Relaxed crystal structures

W2C (Pnnm), relaxed in r2SCAN:
{"group": "Pnnm", "cell": {"a": 5.272, "b": 4.682, "c": 3.021}, "sites": [["W", "4g", 0.6586, 0.2405, 0], ["C", "2a", 0, 0, 0]]}
